Relaxed structures from a DFT study of an O vacancy near the interface of amorphous HfO2 on amorphous InGaZn4O7

They can include metastable forms and reference structures, such as a clean host or a free molecule. Learned potentials proposed many of the starting structures, and made any amorphous part.

A periodic cell (Ga22Hf80In22O313Zn88), relaxed in HSE06:
525
Lattice="11 11 0 -11 11 0 0 0 26.5684" pbc="T T T"
O -6.607 8.598 0.123
O 4.398 8.598 0.111
O -0.049 7.107 0.541
O -0.057 18.097 0.546
O 2.954 6.467 0.642
O 2.948 17.462 0.646
In 1.474 2.506 0.852
O -4.23 8.951 0.914
O 6.772 8.956 0.918
O -1.283 9.488 0.874
In 1.487 13.496 0.852
O -1.284 20.482 0.887
Zn -3.652 7.085 1.11
Zn 0.164 10.776 1.057
Zn -3.663 18.089 1.104
Zn 0.154 21.783 1.051
O -4.838 5.534 1.315
O -4.834 16.533 1.315
Zn -8.136 8.359 1.434
Zn 2.869 8.364 1.418
O -9.129 9.963 1.442
Zn -5.097 12.774 1.428
Zn 5.894 12.777 1.433
O 1.293 4.469 1.459
O 1.873 9.961 1.484
O -5.839 10.961 1.514
O 5.156 10.962 1.509
O 1.281 15.458 1.459
In -3.018 10.487 1.574
In 7.984 10.495 1.571
O -0.134 1.577 2.018
Zn 4.42 6.021 1.969
O -0.127 12.573 2.021
Zn 4.417 17.019 1.975
Zn -0.834 7.909 2.182
Zn -7.682 11.059 2.161
Zn 3.325 11.05 2.196
Zn -0.837 18.899 2.185
O -3.174 12.414 2.278
O 7.82 12.419 2.276
Zn -5.465 9.125 2.502
Zn 5.534 9.151 2.505
O -8.377 12.861 2.475
O 2.634 12.857 2.481
O -5.606 14.216 2.583
O 5.397 14.211 2.599
O -2.113 4.114 2.68
Zn -4.093 4.358 2.707
O -2.111 15.1 2.7
Zn -4.09 15.355 2.706
Ga -1.702 2.355 2.758
O -2.569 7.231 2.779
Ga -1.694 13.341 2.769
O -2.576 18.22 2.784
O -6.784 7.799 2.877
O 4.229 7.808 2.864
Zn 1.478 5.17 3.205
Zn 1.47 16.159 3.205
O 3.459 5.423 3.615
O -3.962 9.942 3.57
O 7.042 9.949 3.579
O 3.451 16.405 3.606
Zn 0.98 1.844 3.726
O 0.119 6.499 3.658
Zn 0.989 12.833 3.72
In -7.263 14.205 3.736
O 0.105 17.492 3.666
In 3.741 14.199 3.754
O -0.735 9.162 3.916
O -0.762 20.16 3.934
O -7.041 10.579 4.018
O 3.992 10.568 4.05
In -1.963 5.697 4.12
In -1.964 16.683 4.133
O 1.73 3.53 4.427
Zn 8.196 8.64 4.402
Zn -5.238 11.195 4.406
Zn 5.793 11.213 4.443
O 1.723 14.519 4.433
O -1.052 1.879 4.495
Zn -2.781 8.695 4.466
O -1.039 12.863 4.507
O -3.911 4.865 4.628
Ga 3.624 7.06 4.589
O 2.191 8.353 4.606
O -3.921 15.87 4.627
Ga 3.595 18.031 4.611
O 2.168 19.347 4.579
Zn -0.853 10.927 4.747
Zn 10.104 10.941 4.727
Ga 0.404 7.943 4.773
Ga 0.386 18.94 4.784
O -5.984 13.07 5.04
O -9.745 11.295 5.093
O 1.269 11.293 5.095
O 5.02 13.064 5.063
Ga -8.286 10.022 5.175
Ga 2.737 10.03 5.214
Zn -4.632 14.354 5.506
Zn 6.364 14.359 5.51
O -2.728 7.18 5.665
O -5.97 7.376 5.706
O 5.042 7.402 5.703
O -2.735 18.18 5.668
O -0.962 4.946 5.849
Zn 1.038 4.676 5.908
Zn 1.039 15.676 5.909
O -0.969 15.949 5.873
Zn -1.445 3.051 6.101
Zn -4.485 6.142 6.077
O -2.138 10.365 6.088
O 8.873 10.465 6.132
Zn -1.437 14.042 6.106
Zn -4.495 17.144 6.08
O 2.368 17.086 6.226
O 2.36 6.084 6.281
O -5.015 10.823 6.392
O 6.025 10.857 6.437
O 0.068 7.924 6.573
Ga 1.178 12.344 6.647
O 0.068 18.934 6.589
Ga 1.184 1.315 6.661
O -3.235 13.397 6.728
Zn -5.697 8.948 6.822
Zn 5.33 9.001 6.77
Zn -6.328 12.301 6.772
Zn 4.69 12.306 6.818
O 7.758 13.437 6.783
O 0.458 2.962 6.908
O -7.746 9.479 6.892
O 3.272 9.488 6.933
Ga -3.332 11.481 6.928
O 0.467 13.996 6.933
O -5.647 15.522 6.895
O 5.343 15.507 6.893
Ga 7.68 11.531 7.041
In -1.546 6.556 7.312
In -1.559 17.565 7.329
Zn -0.879 20.566 7.339
Zn -0.825 9.553 7.375
O -8.142 12.1 7.395
O 2.849 12.108 7.365
Zn 3.687 5.3 7.482
Zn 3.708 16.335 7.464
Zn 2 18.674 7.544
Zn 1.976 7.687 7.555
O 0.152 0.235 7.736
O 0.014 11.334 7.659
O -3.382 5.533 7.979
O -3.38 16.534 8.014
O -4.719 8.338 8.415
O 6.299 8.352 8.378
In -4.439 14.676 8.439
In 6.562 14.678 8.435
Ga -8.337 10.436 8.497
Ga 2.623 10.506 8.541
O -5.753 13.02 8.506
O 5.219 13.046 8.54
Zn 0.65 3.867 8.696
O -0.338 5.537 8.704
O -3.315 11.244 8.736
Zn 0.585 14.889 8.731
O -1.691 19.388 8.716
O -1.629 8.38 8.754
O 1.395 9.135 8.824
O 7.854 11.282 8.835
O -0.345 16.593 8.757
O 3.491 17.883 8.775
O 2.617 4.124 8.878
O 3.441 6.883 8.886
O 2.55 15.175 8.929
O 1.49 20.047 8.908
Zn -7.672 13.334 9.206
Zn 3.241 13.377 9.209
Zn 4.589 8.347 9.443
Ga 0.191 11.952 9.395
Ga 0.266 0.895 9.459
In -4.253 6.513 9.588
O -6.793 10.239 9.623
Zn -5.235 11.514 9.599
In -4.255 17.479 9.637
Zn -6.433 8.305 9.657
O 4.125 10.239 9.66
O -0.278 2.573 9.795
In -3.294 9.349 9.821
In 7.563 9.421 9.813
O -8.925 11.779 9.822
O 1.975 11.881 9.765
O -0.439 13.602 9.8
Zn 5.367 11.796 10.016
O -5.641 15.898 10.034
O 5.347 15.985 10.042
In -0.179 19.893 10.183
In -0.079 8.954 10.313
In 3.301 5.448 10.444
Ga -0.731 5.9 10.43
O -0.91 10.902 10.377
Zn -2.697 12.374 10.391
O -3.628 14.125 10.407
O 7.336 14.173 10.428
In 3.285 16.551 10.424
O 10.213 10.839 10.454
Zn 8.13 12.37 10.479
Ga -0.747 16.918 10.491
O -2.565 6.126 10.856
O -4.796 8.047 10.926
O 5.995 7.994 10.875
O -2.585 17.109 10.92
O 0.521 7.096 11.007
O -6.923 13.108 11.05
O 4.161 13.183 11.029
O -4.049 11.016 11.099
O 0.432 18.174 11.112
O 6.715 11.03 11.167
Zn -5.417 14.343 11.372
Zn 5.561 14.506 11.382
O -2.018 8.874 11.498
O 8.814 8.914 11.456
In -7.638 11.018 11.537
Zn -2.576 4.289 11.634
O -7.289 7.289 11.617
Zn -2.557 15.247 11.638
Zn -0.23 2.614 11.733
O -0.591 4.545 11.692
O -0.529 15.548 11.721
Zn -0.24 13.599 11.759
In 3.593 10.187 11.853
O 1.517 9.692 11.953
O -9.353 9.927 12.024
O 2.248 4.563 12.056
Zn 2 7.786 12.126
O 2.417 15.625 12.136
Zn 2.006 19.062 12.108
O 3.702 6.738 12.169
Zn -1.61 10.643 12.235
Zn 9.449 10.612 12.237
Zn 2.738 13.536 12.238
O -1.917 12.622 12.314
O 9.069 12.6 12.281
Zn -8.266 13.669 12.418
Zn -2.733 7.392 12.502
Zn -2.735 18.424 12.548
Ga -5.842 8.003 12.58
Ga 5.063 7.97 12.583
O -6.25 9.812 12.641
Zn -4.59 10.822 12.944
O 1.059 12.784 12.925
O 0.988 1.881 13
Zn 0.553 5.384 13.065
Zn 6.316 10.942 13.072
Zn 0.636 16.446 13.053
O -5.841 15.007 13.179
O 5.206 15.008 13.239
O -4.477 7.023 13.412
O 6.496 7.073 13.429
O 4.361 11.484 13.441
O -7.305 12.003 13.471
O -2.754 4.15 13.572
Zn 3.485 5.133 13.593
Zn 1.007 10.822 13.643
O -2.808 15.119 13.563
Zn -9.93 10.875 13.71
O 1.453 18.134 13.721
O 1.338 7.093 13.791
O -4.461 12.635 13.802
Zn 3.49 15.849 13.775
O -1.496 6.68 13.882
O -0.827 9.99 13.888
Ga -2.737 13.291 13.875
Ga 8.417 13.335 13.898
O -1.464 17.689 13.88
O -0.798 20.966 13.88
Zn -4.455 5.111 13.988
O 6.708 12.708 13.964
Zn -4.51 16.118 13.963
Zn -0.304 8.128 14.306
O -3.843 9.588 14.291
O 7.143 9.655 14.287
O 3.045 13.858 14.265
Zn -0.222 19.115 14.305
O 2.94 3.259 14.426
O -6.502 8.119 14.639
O 4.495 8.308 14.644
Zn -6.943 10.295 14.586
O -0.023 15.255 14.609
O -0.069 4.284 14.659
Hf -6.202 13.271 14.677
Hf 4.947 13.238 14.753
O -8.785 9.692 14.922
O 2.193 9.792 14.896
Hf 1.127 2.688 14.991
Zn 4.128 10.268 15.026
Hf 1.165 13.652 14.958
O -1.714 12.536 15.193
O 9.422 12.571 15.228
Hf -1.701 16.254 15.313
Hf -1.712 5.289 15.35
O 3.129 5.812 15.45
Hf 2.539 7.736 15.388
Hf -2.281 10.34 15.383
Hf 8.764 10.34 15.385
Hf 2.589 18.67 15.403
Hf -4.497 7.849 15.505
Hf 6.527 7.873 15.506
O 3.036 16.662 15.454
O -3.729 5.911 15.639
O -9.95 11.838 15.589
O 0.902 11.859 15.583
O -3.712 16.915 15.596
O -6.239 11.705 16.011
O -5.898 14.8 16.045
O 0.628 8.008 16.139
O -2.538 8.35 16.113
O 5.102 14.777 16.055
O 0.651 18.9 16.128
O -2.546 19.387 16.114
O -2.792 3.783 16.247
O 4.774 11.788 16.167
O -2.798 14.777 16.23
O -3.482 11.482 16.546
O 7.589 11.479 16.582
O -0.712 20.982 16.606
O -0.8 10.02 16.658
O 1.889 14.272 16.745
O 1.828 3.317 16.82
O 5.816 9.162 16.94
Hf -9.655 10.258 16.863
Hf 1.26 10.277 16.854
O -5.647 6.554 17.006
O 5.423 6.622 16.994
O -5.158 9.105 16.969
Hf 3.384 4.639 17.109
O -1.162 6.041 17.14
O 2.912 8.781 17.15
O -1.187 17.032 17.098
O -8.089 8.728 17.183
Hf -2.271 13.083 17.226
Hf 8.771 13.098 17.243
Hf 3.387 15.626 17.201
Hf -4.384 4.718 17.395
Hf -4.387 15.736 17.366
Hf -0.925 8.046 17.468
Hf -0.883 19.028 17.456
Hf -5.166 11.083 17.653
Hf 5.904 11.087 17.739
O 1.928 11.689 18.049
O -0.723 14.523 18.034
O -0.736 3.511 18.079
O -9.043 11.688 18.083
Hf -6.515 7.926 18.184
Hf 4.477 7.931 18.173
O -0.831 1.022 18.306
O 2.996 6.239 18.315
O -0.85 12.05 18.304
O 7.258 13.847 18.343
O -3.754 13.882 18.327
O 2.98 17.231 18.351
Hf 0.927 2.294 18.52
Hf 0.909 13.298 18.496
O 4.91 15.249 18.524
O -6.111 15.289 18.49
O 0.327 9.381 18.64
O 0.359 20.359 18.638
O -3.309 5.807 18.745
O -3.299 16.824 18.74
O -2.26 8.66 18.921
O -2.233 19.661 18.914
O -6.258 9.879 18.96
O 4.769 9.867 18.985
O -3.502 11.3 18.999
O 7.506 11.27 19.06
O 2.329 3.802 19.21
Hf -1.431 5.103 19.202
O -5.913 12.49 19.192
O 5.108 12.475 19.244
O 2.338 14.8 19.156
Hf -1.421 16.107 19.174
O 0.307 6.85 19.343
O 0.278 17.811 19.303
Hf -1.646 10.606 19.565
Hf 9.374 10.598 19.585
O -5.362 7.426 19.841
O 5.639 7.419 19.822
Hf 1.857 5.673 20.085
Hf -6.803 14.233 20.074
Hf 4.192 14.21 20.111
Hf 1.835 16.662 20.097
Hf -3.337 7.688 20.314
Hf 7.673 7.671 20.285
Hf -3.784 12.988 20.316
O -2.338 3.63 20.388
Hf 1.065 8.757 20.371
Hf 7.218 12.981 20.357
O -2.327 14.62 20.361
Hf 1.079 19.769 20.381
O 0.649 1.991 20.521
Hf -6.639 10.973 20.548
O 0.649 12.987 20.499
O 2.752 7.562 20.63
O -8.595 10.298 20.579
O 2.399 10.298 20.561
Hf 4.361 10.948 20.578
O 2.738 18.55 20.65
O -0.046 4.665 20.732
O -0.039 15.653 20.72
O -2.012 12.113 20.846
O -2.013 6.396 20.934
O 9.003 12.119 20.857
O -2.008 17.384 20.928
O -0.123 10.329 21.047
O -5.098 14.412 21.097
O 5.896 14.409 21.118
O -0.112 21.332 21.054
O 3.574 4.985 21.19
O 3.335 12.647 21.189
O -7.661 12.663 21.172
O 3.541 15.943 21.194
O -2.645 9.508 21.281
O 8.368 9.498 21.288
O -4.839 11.512 21.417
O 6.163 11.501 21.449
Hf -0.963 2.733 21.567
Hf -0.971 13.727 21.556
Hf -6.307 7.391 21.68
Hf 4.699 7.364 21.665
Hf 1.581 11.698 21.84
O -6.291 9.447 21.893
O 4.719 9.423 21.901
Hf -9.407 11.709 21.85
O -0.041 7.977 22.062
O 6.719 7.966 22.148
O -0.039 18.971 22.056
O -4.292 7.99 22.168
O 1.404 5.927 22.311
O 1.397 16.92 22.317
Hf -0.777 5.886 22.471
Hf -0.782 16.88 22.468
O -5.258 5.882 22.626
O 5.749 5.873 22.64
Hf -4.417 10.046 22.725
Hf 6.61 10.015 22.719
O -3.157 13.523 22.655
O 7.828 13.521 22.659
Hf -1.116 9.852 22.843
O -0.148 1.153 22.942
O -0.156 12.144 22.933
Hf -1.103 20.848 22.854
O 1.735 3.241 22.969
O -9.386 9.715 23.016
O 1.635 9.714 23.002
O 1.725 14.235 22.965
Hf -4.46 15.055 22.968
Hf 6.539 15.069 22.981
Hf 2.953 4.669 23.138
Hf 2.942 15.658 23.147
O -0.702 3.938 23.193
O -0.705 14.93 23.181
O -2.73 5.482 23.437
O 3.568 7.256 23.354
O -2.722 16.479 23.434
O 3.565 18.267 23.363
Hf 1.542 7.7 23.453
Hf 1.538 18.695 23.459
O -2.716 10.875 23.554
O 8.292 10.874 23.554
O -6.379 14.472 23.627
O 4.617 14.478 23.635
O -2.16 8.259 23.782
O -8.631 11.976 23.788
O 2.361 11.98 23.782
O -2.161 19.26 23.783
Hf -3.889 7.076 24.1
Hf -3.888 18.064 24.094
O -5.266 11.581 24.219
O 5.732 11.584 24.236
Hf 0.541 2.457 24.496
O -0.037 6.715 24.468
O -4.943 8.884 24.5
O 6.069 8.88 24.494
Hf 0.538 13.449 24.493
O -0.044 17.716 24.469
Hf 7.752 12.491 24.646
O -0.215 9.661 24.732
Hf -3.247 12.493 24.65
O -0.222 20.663 24.751
Zn -1.862 4.124 24.89
O 2.459 5.661 24.855
Hf -6.938 12.874 24.853
Hf 4.065 12.87 24.854
Zn -1.861 15.123 24.881
O 2.45 16.668 24.856
Hf -9.157 10.419 25.013
Hf 1.844 10.421 24.999
O -3.817 14.563 24.958
O 7.181 14.563 24.965
O -1.461 2.091 25.093
O -1.458 13.085 25.094
O -5.403 6.104 25.242
O 5.6 6.104 25.247
O 2.153 8.399 25.268
O 2.149 19.398 25.273
Hf -7.096 7.143 25.47
Hf 3.908 7.142 25.462
O 2.402 2.89 25.598
Hf -1.146 8.092 25.641
O 2.398 13.892 25.593
Hf -1.15 19.087 25.645
O -0.011 4.098 25.73
O -7.326 11.013 25.749
O 3.669 11.01 25.746
O -0.014 15.098 25.717
O -2.809 6.999 25.907
O -2.812 17.993 25.906
O 0.816 0.878 26.046
O 0.821 11.87 26.048
Hf -5.439 10.166 26.069
Hf 5.562 10.169 26.061
O -3.712 11.363 26.304
O 7.293 11.361 26.302
Zn -5.089 15.387 26.26
Zn 5.907 15.389 26.263
Hf 1.091 5.633 26.397
O -5.875 13.582 26.366
O 5.113 13.587 26.374
Hf 1.086 16.626 26.399
